Computed properties of SrCaGa2H2F8 (I4/mmm)

SrCaGa2H2F8 was modelled from CaGaHF4 (P4/mmm; itself a randomly generated crystal) by replacing 50% of the Ca by Sr in an ordered pattern.

How was it computed?
Structure relaxed by PBEsol in the program VASP. Also run on that structure: the hybrid HSE06@PBE (GPAW). Relaxed separately: the machine-learned potential SevenNet-0+D3(BJ).

Computing times, on virtual CPUs of a shared server
Method | k-points | One run
PBEsol (VASP) | 5×5×5 | not given
GLLB-SC (GPAW) | 5×5×5 | 4.4 min on 2 CPUs
r2SCAN+D4 (VASP) | 5×5×5 | not given
HSE06@PBE (GPAW) | 3×3×3 | 3 min on 2 CPUs
SevenNet-0+D3(BJ) | n/a | under 1 s on 1 CPU
One run is the wall time to compute the 14-atom cell from scratch, at fixed geometry with those k-points, plus any analysis of its bands, orbitals and charges, which differs between methods.

The HSE06@PBE k-mesh misses a band edge, which was reached by a step of 0.12 eV along the PBEsol bands.

Where are the atoms?
The crystal is tetragonal (I4/mmm). Its primitive cell in extended XYZ format, in Å:
14
Lattice="5.2992 0 3.3071 0 5.2992 3.3071 -5.2992 0 3.3071" pbc="T T T"
H 0 0 1.654
H 0 0 4.961
F -1.363 1.363 3.228
F 3.936 1.363 3.386
F 1.363 3.936 6.535
F 1.363 3.936 3.386
F 3.936 3.936 6.535
F -1.363 3.936 6.693
F 1.363 1.363 6.535
F 1.363 1.363 3.386
Sr -2.65 2.65 4.961
Ca 2.65 2.65 4.961
Ga 0 0 0
Ga 0 0 3.307

What does the calculation predict?
Property | PBEsol | HSE06@PBE | SevenNet-0+D3(BJ)
Band gap (eV) | 4.53 | 6.37 | n/a
Formation energy (eV/atom) | −2.607 | n/a | −2.550
Volume per atom (Å³) | 13.27 | n/a | 13.60
Bulk modulus (GPa) | n/a | n/a | 71

In PBEsol the gap is direct in this ordered cell; the valence edge is mainly F p and H s; the conduction edge is mainly Ga s and F p.

What is known of its stability?
At 0 K, SevenNet-0+D3(BJ) finds it unstable, with imaginary vibration at the zone centre (down to 88i cm⁻¹).